Relaxed structures: Pm-3m HoTl(110) on Fm-3m CaF2(111)

6 cells of HoTl(110) on 10 of CaF2(111), with [1-11] along [1-21]; the film is strained by +5.0% and +2.9% in the plane and −4.2% along its normal. The learned potential PET-MAD placed the film on the substrate, for up to three pairs of terminations. DFT then relaxed up to 6 Å on each side of the interface, with the rest of the substrate held and the rest of the film rigid, and the same atoms of each slab alone.

The interface (60 Ca, 120 F, 30 Ho and 30 Tl atoms), relaxed in r2SCAN+rVV10:
240
Lattice="0 6.6465 0 -19.1868 0 0 0 0 44.8" pbc="T T F"
F -19.183 0.002 7.172
F -15.345 0.002 7.172
F -11.508 0.002 7.172
F -7.67 0.002 7.172
F -3.833 0.002 7.172
F -17.264 3.325 7.172
F -13.427 3.325 7.172
F -9.589 3.325 7.172
F -5.752 3.325 7.172
F -1.914 3.325 7.172
Ca -17.266 1.106 7.981
Ca -13.429 1.106 7.981
Ca -9.591 1.106 7.981
Ca -5.754 1.106 7.981
Ca -1.917 1.106 7.981
Ca -19.185 4.429 7.981
Ca -15.347 4.429 7.981
Ca -11.51 4.429 7.981
Ca -7.673 4.429 7.981
Ca -3.835 4.429 7.981
F -19.182 2.216 8.771
F -15.345 2.216 8.771
F -11.508 2.216 8.771
F -7.67 2.216 8.771
F -3.833 2.216 8.771
F -17.264 5.539 8.771
F -13.426 5.539 8.771
F -9.589 5.539 8.771
F -5.752 5.539 8.771
F -1.914 5.539 8.771
F -17.268 1.107 10.313
F -13.43 1.107 10.313
F -9.593 1.107 10.313
F -5.756 1.107 10.313
F -1.918 1.107 10.313
F -15.349 4.431 10.313
F -11.512 4.431 10.313
F -7.674 4.431 10.313
F -3.837 4.431 10.313
F 0 4.431 10.313
Ca -15.353 2.215 11.097
Ca -11.516 2.215 11.097
Ca -7.678 2.215 11.097
Ca -3.841 2.215 11.097
Ca -0.004 2.215 11.097
Ca -17.272 5.538 11.097
Ca -13.434 5.538 11.097
Ca -9.597 5.538 11.097
Ca -5.76 5.538 11.097
Ca -1.922 5.538 11.097
F -17.268 3.322 11.886
F -13.431 3.322 11.886
F -9.593 3.322 11.886
F -5.756 3.322 11.886
F -1.919 3.322 11.886
F -15.349 6.645 11.886
F -11.512 6.645 11.886
F -7.675 6.645 11.886
F -3.837 6.645 11.886
F 0 6.645 11.886
F -15.35 2.216 13.457
F -11.512 2.216 13.457
F -7.675 2.216 13.457
F -3.837 2.216 13.457
F 0 2.216 13.457
F -17.268 5.539 13.457
F -13.431 5.539 13.457
F -9.593 5.539 13.457
F -5.756 5.539 13.457
F -1.919 5.539 13.457
Ca -15.35 0 14.24
Ca -11.512 0 14.24
Ca -7.675 0 14.24
Ca -3.837 0 14.24
Ca 0 0 14.24
Ca -17.268 3.323 14.24
Ca -13.431 3.323 14.24
Ca -9.593 3.323 14.24
Ca -5.756 3.323 14.24
Ca -1.919 3.323 14.24
F -17.268 1.108 15.024
F -13.431 1.108 15.024
F -9.593 1.108 15.024
F -5.756 1.108 15.024
F -1.919 1.108 15.024
F -15.35 4.431 15.024
F -11.512 4.431 15.024
F -7.675 4.431 15.024
F -3.837 4.431 15.024
F 0 4.431 15.024
F -15.35 0 16.59
F -11.512 0 16.59
F -7.675 0 16.59
F -3.837 0 16.59
F 0 0 16.59
F -17.268 3.323 16.59
F -13.431 3.323 16.59
F -9.593 3.323 16.59
F -5.756 3.323 16.59
F -1.919 3.323 16.59
Ca -17.268 1.108 17.373
Ca -13.431 1.108 17.373
Ca -9.593 1.108 17.373
Ca -5.756 1.108 17.373
Ca -1.919 1.108 17.373
Ca -15.35 4.431 17.373
Ca -11.512 4.431 17.373
Ca -7.675 4.431 17.373
Ca -3.837 4.431 17.373
Ca 0 4.431 17.373
F -15.35 2.216 18.157
F -11.512 2.216 18.157
F -7.675 2.216 18.157
F -3.837 2.216 18.157
F 0 2.216 18.157
F -17.268 5.539 18.157
F -13.431 5.539 18.157
F -9.593 5.539 18.157
F -5.756 5.539 18.157
F -1.919 5.539 18.157
F -13.438 1.096 19.72
F -9.608 1.105 19.718
F -5.757 1.115 19.702
F -1.886 1.15 19.731
F -11.549 4.395 19.723
F -7.664 4.423 19.69
F -19.183 4.455 19.727
F -3.817 4.458 19.727
F -17.264 1.095 19.765
F -15.337 4.427 19.766
Ca -19.162 2.241 20.525
Ca -15.348 2.212 20.543
Ca -11.499 2.181 20.532
Ca -7.696 2.22 20.453
Ca -3.828 2.248 20.497
Ca -13.419 5.513 20.539
Ca -9.627 5.523 20.484
Ca -5.738 5.553 20.455
Ca -1.932 5.595 20.507
Ca -17.256 5.533 20.557
F -5.756 3.295 21.239
F -7.705 6.588 21.204
F -3.82 0.114 21.271
F -17.287 3.341 21.321
F -9.583 3.387 21.253
F -1.888 3.4 21.303
F -11.533 6.597 21.266
F -15.279 0.029 21.36
F -13.42 3.22 21.377
F -0.024 6.618 21.353
F -7.767 2.136 22.709
F -5.64 5.536 22.694
F -11.146 2.026 22.839
F -19.18 2.162 22.879
F -3.771 2.387 22.918
F -13.277 5.327 22.921
F -17.116 5.571 22.893
F -15.526 2.309 22.99
F -9.705 5.539 22.952
F -2.142 5.685 22.951
Ca -5.815 3.307 23.536
Ca -7.601 6.565 23.457
Ca -1.873 3.474 23.592
Ca -0.117 0.04 23.672
Ca -15.344 0.075 23.699
Ca -13.473 3.241 23.719
Ca -9.459 3.276 23.665
Ca -11.539 6.611 23.674
Ca -3.943 0.152 23.755
F -13.393 1.081 23.78
Ca -17.331 3.395 23.788
F -0.009 4.53 23.907
F -5.862 1.141 24.086
F -7.611 4.431 24.07
F -17.436 0.9 24.715
F -1.891 1.477 24.697
F -15.18 4.612 24.721
F -11.437 3.619 24.827
F -4.593 4.786 24.848
F -8.937 1.114 24.89
Tl -1.637 5.355 26.815
Ho -17.527 0.71 26.935
Tl -14.475 1.595 26.91
Ho -1.809 1.97 26.896
Ho -14.837 4.877 26.915
Ho -8.386 1 27.008
Ho -11.49 3.302 26.988
Ho -4.765 4.894 27.003
Tl -11.747 6.489 27.019
Tl -5.016 1.527 27.137
Tl -18.055 3.816 27.071
Tl -8.225 4.27 27.163
Tl -3.134 3.867 29.538
Tl -6.528 6.286 29.544
Tl -0.091 1.911 29.581
Tl -9.677 2.25 29.632
Tl -12.97 4.405 29.593
Ho -0.1 5.318 29.616
Ho -9.791 5.522 29.639
Tl -16.018 6.396 29.615
Ho -3.317 0.554 29.689
Ho -12.884 1.088 29.681
Ho -6.464 2.986 29.653
Ho -16.137 3.055 29.678
Ho -17.694 0.855 32.195
Ho -8.101 0.855 32.195
Tl -14.496 1.963 32.195
Tl -4.903 1.963 32.195
Ho -11.298 3.071 32.195
Ho -1.705 3.071 32.195
Tl -17.694 4.178 32.195
Tl -8.101 4.178 32.195
Ho -14.496 5.286 32.195
Ho -4.903 5.286 32.195
Tl -11.298 6.394 32.195
Tl -1.705 6.394 32.195
Tl -9.698 1.972 34.748
Tl -0.104 1.972 34.748
Tl -12.896 4.188 34.748
Tl -3.302 4.188 34.748
Tl -16.094 6.403 34.748
Tl -6.5 6.403 34.748
Ho -12.897 0.858 34.763
Ho -3.303 0.858 34.763
Ho -16.095 3.074 34.763
Ho -6.501 3.074 34.763
Ho -9.699 5.289 34.763
Ho -0.105 5.289 34.763
Ho -17.698 0.861 37.317
Ho -8.105 0.861 37.317
Ho -11.303 3.076 37.317
Ho -1.709 3.076 37.317
Ho -14.5 5.292 37.317
Ho -4.907 5.292 37.317
Tl -14.498 1.965 37.452
Tl -4.905 1.965 37.452
Tl -17.696 4.18 37.452
Tl -8.102 4.18 37.452
Tl -11.3 6.396 37.452
Tl -1.707 6.396 37.452

The strained slab of Pm-3m HoTl(110) alone (30 Ho and 30 Tl atoms), relaxed in r2SCAN+rVV10:
60
Lattice="0 6.6465 0 -19.1868 0 0 0 0 24" pbc="T T F"
Tl -14.636 1.76 6.747
Tl -1.85 6.201 6.748
Tl -5.03 1.742 6.752
Tl -17.813 3.964 6.752
Tl -8.251 3.972 6.751
Tl -11.425 6.17 6.755
Ho -17.752 0.703 6.889
Ho -8.143 0.721 6.895
Ho -11.366 2.909 6.891
Ho -1.745 2.947 6.894
Ho -4.961 5.129 6.895
Ho -14.541 5.151 6.89
Tl -9.613 2.027 9.425
Tl -0.022 2.029 9.427
Tl -12.815 4.243 9.426
Tl -3.214 4.248 9.427
Tl -16.01 6.447 9.424
Tl -6.415 6.464 9.428
Ho -12.839 0.913 9.461
Ho -3.249 0.914 9.452
Ho -16.038 3.113 9.454
Ho -6.443 3.136 9.459
Ho -9.645 5.338 9.452
Ho -0.045 5.348 9.459
Ho -17.642 0.88 11.997
Ho -8.049 0.88 11.997
Tl -14.444 1.988 11.997
Tl -4.851 1.988 11.997
Ho -11.246 3.095 11.997
Ho -1.653 3.095 11.997
Tl -17.642 4.203 11.997
Tl -8.049 4.203 11.997
Ho -14.444 5.311 11.997
Ho -4.851 5.311 11.997
Tl -11.246 6.419 11.997
Tl -1.653 6.419 11.997
Ho -12.845 0.883 14.565
Ho -3.251 0.883 14.565
Tl -9.646 1.997 14.551
Tl -0.053 1.997 14.551
Ho -16.043 3.098 14.565
Ho -6.449 3.098 14.565
Tl -12.844 4.212 14.551
Tl -3.25 4.212 14.551
Ho -9.647 5.314 14.565
Ho -0.054 5.314 14.565
Tl -16.042 6.428 14.551
Tl -6.448 6.428 14.551
Ho -17.646 0.886 17.119
Ho -8.053 0.886 17.119
Ho -11.251 3.101 17.119
Ho -1.657 3.101 17.119
Ho -14.448 5.317 17.119
Ho -4.855 5.317 17.119
Tl -14.446 1.989 17.254
Tl -4.853 1.989 17.254
Tl -17.644 4.205 17.254
Tl -8.05 4.205 17.254
Tl -11.248 6.42 17.254
Tl -1.655 6.42 17.254
